Relaxed structures: Fm-3m CaS(100) on R-3m RbLuS2(10-11)

8 cells of CaS(100) on 4 of RbLuS2(10-11), with [01-1] along [1-210]; the film is strained by −1.8% and −4.4% in the plane and +1.2% along its normal. The learned potential PET-MAD placed the film on the substrate, for up to three pairs of terminations. DFT then relaxed up to 6 Å on each side of the interface, with the rest of the substrate held and the rest of the film rigid, and the same atoms of each slab alone.

The interface (56 Ca, 24 Lu, 24 Rb and 104 S atoms), relaxed in r2SCAN+rVV10:
208
Lattice="7.8972 0 0 -3.9486 15.3707 0 0 0 53.76" pbc="T T F"
Rb 1.945 4.875 6.823
Rb -0.03 12.561 6.823
S 0.028 7.244 7.778
S 3.918 7.165 7.828
S -1.946 14.93 7.778
S 1.943 14.85 7.828
Lu -0.015 0.789 8.882
Lu 3.96 0.834 8.918
Lu -1.989 8.474 8.882
Lu 1.985 8.52 8.918
S 5.936 2.547 9.607
S 1.962 2.6 9.575
S 3.961 10.232 9.607
S -0.012 10.286 9.575
Rb 3.999 5.046 10.291
Rb -0.052 5.069 10.26
Rb 2.025 12.732 10.291
Rb -2.027 12.754 10.26
S 1.964 7.574 11.305
S 5.934 7.581 11.297
S -0.01 15.259 11.305
S 3.959 15.266 11.297
Lu 1.974 1.583 12.121
Lu 5.925 1.569 12.123
Lu -0.001 9.269 12.121
Lu 3.951 9.254 12.123
S 0 3.155 13.036
S 3.949 3.155 13.036
S -1.974 10.841 13.036
S 1.974 10.841 13.036
Rb 1.974 5.657 13.813
Rb 5.923 5.657 13.813
Rb 0 13.342 13.813
Rb 3.949 13.342 13.813
S 1.974 0.472 14.591
S 5.923 0.472 14.591
S 0 8.158 14.591
S 3.949 8.158 14.591
Lu 0 2.067 15.504
Lu 3.949 2.067 15.504
Lu -1.974 9.753 15.504
Lu 1.974 9.753 15.504
S 1.974 3.663 16.417
S 5.923 3.663 16.417
S 0 11.348 16.417
S 3.949 11.348 16.417
Rb 0 6.164 17.195
Rb 3.949 6.164 17.195
Rb -1.974 13.849 17.195
Rb 1.974 13.849 17.195
S 0 0.98 17.972
S 3.949 0.98 17.972
S -1.974 8.665 17.972
S 1.974 8.665 17.972
Lu 1.974 2.575 18.886
Lu 5.923 2.575 18.886
Lu 0 10.26 18.886
Lu 3.949 10.26 18.886
S 0 4.17 19.799
S 3.949 4.17 19.799
S -1.974 11.855 19.799
S 1.974 11.855 19.799
Rb 1.974 6.671 20.577
Rb 5.923 6.671 20.577
Rb 0 14.356 20.577
Rb 3.949 14.356 20.577
S 1.974 1.487 21.354
S 5.923 1.487 21.354
S 0 9.172 21.354
S 3.949 9.172 21.354
Lu 3.908 3.076 22.247
Lu -0.036 3.069 22.266
Lu -1.934 10.755 22.27
Lu 2.011 10.76 22.25
S 1.913 4.722 23.131
S 5.861 4.713 23.115
S 0.056 12.41 23.131
S 4.015 12.393 23.123
Rb -0.044 7.222 24.016
Rb 2.024 14.894 24.005
Rb 4.071 7.236 24.151
Rb -2.099 14.928 24.152
S 3.823 2.056 24.706
S 2.115 9.745 24.723
S -0.159 2.054 24.771
S -1.836 9.741 24.768
Lu 1.774 3.724 25.523
Lu 5.746 3.765 25.527
Lu 0.175 11.42 25.53
Lu 4.15 11.446 25.541
S 2.196 12.796 26.546
S 3.706 5.041 26.592
S -0.216 5.126 26.551
S -1.736 12.766 26.596
Rb 1.823 7.598 27.012
Rb 0.216 15.302 27.002
S 0.924 10.533 29.443
Ca 2.885 12.556 29.45
S 4.957 2.836 29.467
Ca 3.01 4.826 29.539
Ca -0.969 4.868 29.452
Ca -1.081 12.513 29.532
S 1.008 2.91 29.583
S 4.846 10.587 29.578
S 4.901 6.804 29.695
S -2.983 14.487 29.7
Ca 6.932 0.997 29.832
S 0.986 6.785 29.819
Ca -1.056 8.683 29.815
S 0.933 14.466 29.826
Ca 2.907 1.022 29.982
Ca 2.951 8.714 29.99
Ca 4.929 2.942 32.538
Ca 0.959 2.959 32.542
S -1.016 4.838 32.504
S 2.953 4.832 32.514
Ca 0.942 10.633 32.532
Ca 4.903 10.64 32.547
S -1.022 12.523 32.514
S 2.92 12.515 32.506
S 6.891 1.013 32.591
Ca 0.955 6.74 32.591
Ca 4.919 6.744 32.552
S -1.02 8.702 32.582
Ca -3.002 14.423 32.551
Ca 0.964 14.429 32.596
S 2.933 1.017 32.651
S 2.929 8.701 32.654
Ca 2.933 1.004 35.429
Ca 6.882 1.004 35.429
S 0.959 2.925 35.429
S 4.908 2.925 35.429
Ca -1.015 4.846 35.429
Ca 2.933 4.846 35.429
S 0.959 6.768 35.429
S 4.908 6.768 35.429
Ca -1.015 8.689 35.429
Ca 2.933 8.689 35.429
S 0.959 10.61 35.429
S 4.908 10.61 35.429
Ca -1.015 12.531 35.429
Ca 2.933 12.531 35.429
S -2.99 14.453 35.429
S 0.959 14.453 35.429
S 2.933 1.004 38.305
S 6.882 1.004 38.305
Ca 0.959 2.925 38.305
Ca 4.908 2.925 38.305
S -1.015 4.846 38.305
S 2.933 4.846 38.305
Ca 0.959 6.768 38.305
Ca 4.908 6.768 38.305
S -1.015 8.689 38.305
S 2.933 8.689 38.305
Ca 0.959 10.61 38.305
Ca 4.908 10.61 38.305
S -1.015 12.531 38.305
S 2.933 12.531 38.305
Ca -2.99 14.453 38.305
Ca 0.959 14.453 38.305
Ca 2.933 1.004 41.181
Ca 6.882 1.004 41.181
S 0.959 2.925 41.181
S 4.908 2.925 41.181
Ca -1.015 4.846 41.181
Ca 2.933 4.846 41.181
S 0.959 6.768 41.181
S 4.908 6.768 41.181
Ca -1.015 8.689 41.181
Ca 2.933 8.689 41.181
S 0.959 10.61 41.181
S 4.908 10.61 41.181
Ca -1.015 12.531 41.181
Ca 2.933 12.531 41.181
S -2.99 14.453 41.181
S 0.959 14.453 41.181
S 2.937 1.005 44.031
S 6.885 1.005 44.031
S -1.012 4.848 44.031
S 2.936 4.848 44.031
S -1.012 8.69 44.031
S 2.937 8.69 44.031
S -1.012 12.533 44.031
S 2.937 12.533 44.031
Ca 0.963 2.926 44.063
Ca 4.912 2.926 44.063
Ca 0.963 6.769 44.063
Ca 4.912 6.769 44.063
Ca 0.963 10.612 44.063
Ca 4.912 10.612 44.063
Ca -2.985 14.454 44.063
Ca 0.963 14.454 44.063
Ca 2.937 1.003 46.857
Ca 6.885 1.003 46.857
S 0.963 2.925 46.943
S 4.911 2.925 46.943
Ca -1.012 4.845 46.857
Ca 2.937 4.845 46.857
S 0.963 6.767 46.943
S 4.911 6.767 46.943
Ca -1.012 8.688 46.857
Ca 2.937 8.688 46.857
S 0.963 10.61 46.943
S 4.911 10.61 46.943
Ca -1.012 12.531 46.857
Ca 2.937 12.531 46.857
S -2.986 14.453 46.943
S 0.963 14.453 46.943

The strained slab of Fm-3m CaS(100) alone (56 Ca and 56 S atoms), relaxed in r2SCAN+rVV10:
112
Lattice="7.8972 0 0 -3.9486 15.3707 0 0 0 30.72" pbc="T T F"
S 0.957 2.929 6.722
S 4.906 2.929 6.721
S 0.958 6.772 6.722
S 4.906 6.772 6.722
S 0.958 10.614 6.722
S 4.906 10.614 6.722
S -2.991 14.457 6.722
S 0.958 14.457 6.722
Ca 2.932 1.008 6.818
Ca 6.88 1.008 6.818
Ca -1.017 4.851 6.818
Ca 2.932 4.85 6.818
Ca -1.017 8.693 6.819
Ca 2.932 8.693 6.818
Ca -1.017 12.536 6.818
Ca 2.932 12.536 6.818
S 2.931 1.008 9.627
S 6.88 1.008 9.627
Ca 0.957 2.93 9.605
Ca 4.906 2.929 9.606
S -1.017 4.851 9.627
S 2.931 4.851 9.627
Ca 0.957 6.772 9.605
Ca 4.905 6.772 9.605
S -1.017 8.694 9.627
S 2.931 8.694 9.627
Ca 0.957 10.615 9.605
Ca 4.905 10.615 9.605
S -1.017 12.536 9.627
S 2.931 12.536 9.627
Ca -2.991 14.458 9.605
Ca 0.957 14.458 9.605
Ca 2.931 1.009 12.483
Ca 6.88 1.009 12.483
S 0.957 2.93 12.483
S 4.906 2.93 12.483
Ca -1.017 4.852 12.483
Ca 2.931 4.852 12.483
S 0.957 6.773 12.483
S 4.906 6.773 12.483
Ca -1.017 8.694 12.483
Ca 2.931 8.694 12.483
S 0.957 10.616 12.483
S 4.906 10.616 12.483
Ca -1.017 12.537 12.483
Ca 2.931 12.537 12.483
S -2.992 14.458 12.483
S 0.957 14.458 12.483
S 2.931 1.009 15.359
S 6.88 1.009 15.359
Ca 0.957 2.93 15.359
Ca 4.906 2.93 15.359
S -1.017 4.852 15.359
S 2.931 4.852 15.359
Ca 0.957 6.773 15.359
Ca 4.906 6.773 15.359
S -1.017 8.694 15.359
S 2.931 8.694 15.359
Ca 0.957 10.616 15.359
Ca 4.906 10.616 15.359
S -1.017 12.537 15.359
S 2.931 12.537 15.359
Ca -2.992 14.458 15.359
Ca 0.957 14.458 15.359
Ca 2.931 1.009 18.235
Ca 6.88 1.009 18.235
S 0.957 2.93 18.235
S 4.906 2.93 18.235
Ca -1.017 4.852 18.235
Ca 2.931 4.852 18.235
S 0.957 6.773 18.235
S 4.906 6.773 18.235
Ca -1.017 8.694 18.235
Ca 2.931 8.694 18.235
S 0.957 10.616 18.235
S 4.906 10.616 18.235
Ca -1.017 12.537 18.235
Ca 2.931 12.537 18.235
S -2.992 14.458 18.235
S 0.957 14.458 18.235
S 2.934 1.01 21.085
S 6.883 1.01 21.085
Ca 0.961 2.932 21.117
Ca 4.91 2.932 21.117
S -1.014 4.853 21.085
S 2.934 4.853 21.085
Ca 0.961 6.774 21.117
Ca 4.91 6.774 21.117
S -1.014 8.696 21.085
S 2.934 8.696 21.085
Ca 0.961 10.617 21.117
Ca 4.91 10.617 21.117
S -1.014 12.538 21.085
S 2.934 12.538 21.085
Ca -2.987 14.46 21.117
Ca 0.961 14.46 21.117
Ca 2.935 1.008 23.911
Ca 6.883 1.008 23.911
Ca -1.014 4.851 23.911
Ca 2.935 4.851 23.911
Ca -1.014 8.694 23.911
Ca 2.935 8.694 23.911
Ca -1.014 12.536 23.911
Ca 2.935 12.536 23.911
S 0.96 2.93 23.997
S 4.909 2.93 23.997
S 0.96 6.773 23.997
S 4.909 6.773 23.997
S 0.961 10.615 23.997
S 4.909 10.615 23.997
S -2.988 14.458 23.997
S 0.96 14.458 23.997
